Relaxed structures: Fm-3m TiN(100) on Pnnm RuSb2(101)

5 cells of TiN(100) on 1 of RuSb2(101), with [031] along [010]; the film is strained by +1.1% and +0.1% in the plane and +0.0% along its normal. The learned potential PET-MAD placed the film on the substrate, for up to three pairs of terminations. DFT then relaxed up to 6 Å on each side of the interface, with the rest of the substrate held and the rest of the film rigid, and the same atoms of each slab alone.

The interface (30 N, 16 Ru, 32 Sb and 30 Ti atoms), relaxed in r2SCAN+rVV10:
108
Lattice="6.6964 0 0 0 6.7652 0 0 0 48" pbc="T T F"
Sb 2.377 2.922 7.231
Sb 0.979 6.298 7.239
Ru 3.272 0.563 7.794
Ru 0.081 3.942 7.79
Sb 5.732 1.546 8.009
Sb 4.323 4.936 8.002
Sb 2.394 1.38 10.03
Sb 0.96 4.754 10.029
Ru 6.684 2.309 10.524
Ru 3.362 5.695 10.524
Sb 4.302 3.307 10.983
Sb 5.75 6.682 10.983
Sb 0.948 3.236 12.8
Sb 2.4 6.618 12.8
Ru 0 0.809 13.313
Ru 3.348 4.191 13.313
Sb 4.296 1.765 13.826
Sb 5.748 5.147 13.826
Sb 0.948 1.721 15.62
Sb 2.4 5.103 15.62
Ru 3.348 2.677 16.133
Ru 0 6.059 16.133
Sb 4.296 0.25 16.647
Sb 5.748 3.632 16.647
Sb 0.948 0.206 18.44
Sb 2.4 3.589 18.44
Ru 3.348 1.162 18.953
Ru 0 4.544 18.953
Sb 5.748 2.118 19.467
Sb 4.296 5.5 19.467
Sb 2.4 2.074 21.26
Sb 0.948 5.456 21.26
Ru 0 3.03 21.774
Ru 3.348 6.412 21.774
Sb 5.748 0.603 22.287
Sb 4.296 3.985 22.287
Sb 2.393 0.529 24.124
Sb 0.954 3.889 24.077
Ru 3.319 4.926 24.485
Ru 0.022 1.51 24.689
Sb 5.712 5.79 24.977
Sb 4.238 2.528 25.273
Sb 2.409 5.178 26.969
Sb 1.069 1.872 27.127
Ru 6.695 6.295 27.354
Sb 4.35 0.452 27.834
Sb 5.788 3.912 27.793
Ru 3.369 2.858 28.073
Ti 6.605 6.26 29.863
N 4.533 0.159 30.196
N 3.181 2.892 30.211
Ti 1.194 3.567 30.234
N 5.874 4.262 30.224
Ti 3.813 4.914 30.238
N 1.842 5.596 30.227
Ti 2.443 0.883 30.254
N 0.494 1.522 30.25
Ti 5.217 2.175 30.279
Ti 4.553 0.148 32.318
N 2.516 0.862 32.263
Ti 0.478 1.491 32.331
N 5.187 2.213 32.279
Ti 3.183 2.892 32.308
N 1.175 3.557 32.259
Ti 5.881 4.285 32.32
N 3.841 4.912 32.26
Ti 1.812 5.613 32.327
N 6.528 6.268 32.291
N 4.518 0.178 34.423
Ti 2.499 0.859 34.385
N 0.499 1.53 34.437
Ti 5.192 2.201 34.383
N 3.179 2.886 34.409
Ti 1.167 3.57 34.392
N 5.856 4.242 34.426
Ti 3.854 4.915 34.387
N 1.838 5.593 34.434
Ti 6.531 6.264 34.432
Ti 4.516 0.179 36.532
N 2.509 0.856 36.503
Ti 0.498 1.532 36.532
N 5.188 2.209 36.503
Ti 3.176 2.885 36.532
N 1.17 3.562 36.503
Ti 5.855 4.239 36.532
N 3.849 4.915 36.503
Ti 1.837 5.591 36.532
N 6.527 6.268 36.503
N 4.518 0.178 38.628
Ti 2.507 0.854 38.608
N 0.5 1.531 38.628
Ti 5.186 2.207 38.608
N 3.178 2.884 38.628
Ti 1.168 3.56 38.608
N 5.857 4.237 38.628
Ti 3.846 4.913 38.608
N 1.839 5.59 38.628
Ti 6.525 6.266 38.608
Ti 4.518 0.177 40.603
Ti 0.5 1.53 40.603
Ti 3.179 2.883 40.603
Ti 5.857 4.236 40.603
Ti 1.839 5.589 40.603
N 2.511 0.856 40.78
N 5.189 2.209 40.78
N 1.171 3.562 40.78
N 3.85 4.915 40.78
N 6.528 6.269 40.78

The strained slab of Fm-3m TiN(100) alone (30 N and 30 Ti atoms), relaxed in r2SCAN+rVV10:
60
Lattice="6.6964 0 0 0 6.7652 0 0 0 24" pbc="T T F"
N 4.473 0.163 6.692
N 0.455 1.516 6.692
N 3.133 2.869 6.691
N 5.812 4.222 6.692
N 1.794 5.575 6.692
Ti 2.464 0.839 6.861
Ti 5.142 2.192 6.861
Ti 1.124 3.545 6.861
Ti 3.803 4.898 6.861
Ti 6.481 6.252 6.861
N 2.464 0.84 8.83
N 5.142 2.193 8.83
N 1.124 3.546 8.83
N 3.803 4.899 8.83
N 6.481 6.252 8.83
Ti 4.473 0.163 8.864
Ti 0.455 1.516 8.864
Ti 3.133 2.869 8.864
Ti 5.812 4.222 8.864
Ti 1.794 5.575 8.864
Ti 2.463 0.84 10.919
Ti 5.143 2.193 10.918
Ti 1.125 3.545 10.918
Ti 3.803 4.899 10.919
Ti 6.481 6.252 10.918
N 4.473 0.163 10.973
N 0.455 1.516 10.973
N 3.134 2.869 10.973
N 5.812 4.222 10.973
N 1.794 5.575 10.973
N 2.465 0.84 13.042
N 5.144 2.193 13.042
N 1.126 3.546 13.042
N 3.804 4.899 13.042
N 6.483 6.252 13.042
Ti 4.472 0.164 13.071
Ti 0.454 1.517 13.071
Ti 3.132 2.87 13.071
Ti 5.811 4.223 13.071
Ti 1.793 5.576 13.071
Ti 2.463 0.839 15.148
Ti 5.142 2.192 15.148
Ti 1.124 3.545 15.148
Ti 3.802 4.898 15.148
Ti 6.481 6.251 15.148
N 4.473 0.162 15.167
N 0.456 1.516 15.167
N 3.134 2.869 15.167
N 5.813 4.222 15.167
N 1.795 5.575 15.167
Ti 4.474 0.161 17.142
Ti 0.456 1.514 17.142
Ti 3.135 2.868 17.142
Ti 5.813 4.221 17.142
Ti 1.795 5.574 17.142
N 2.467 0.841 17.319
N 5.145 2.194 17.319
N 1.127 3.547 17.319
N 3.806 4.9 17.319
N 6.484 6.253 17.319
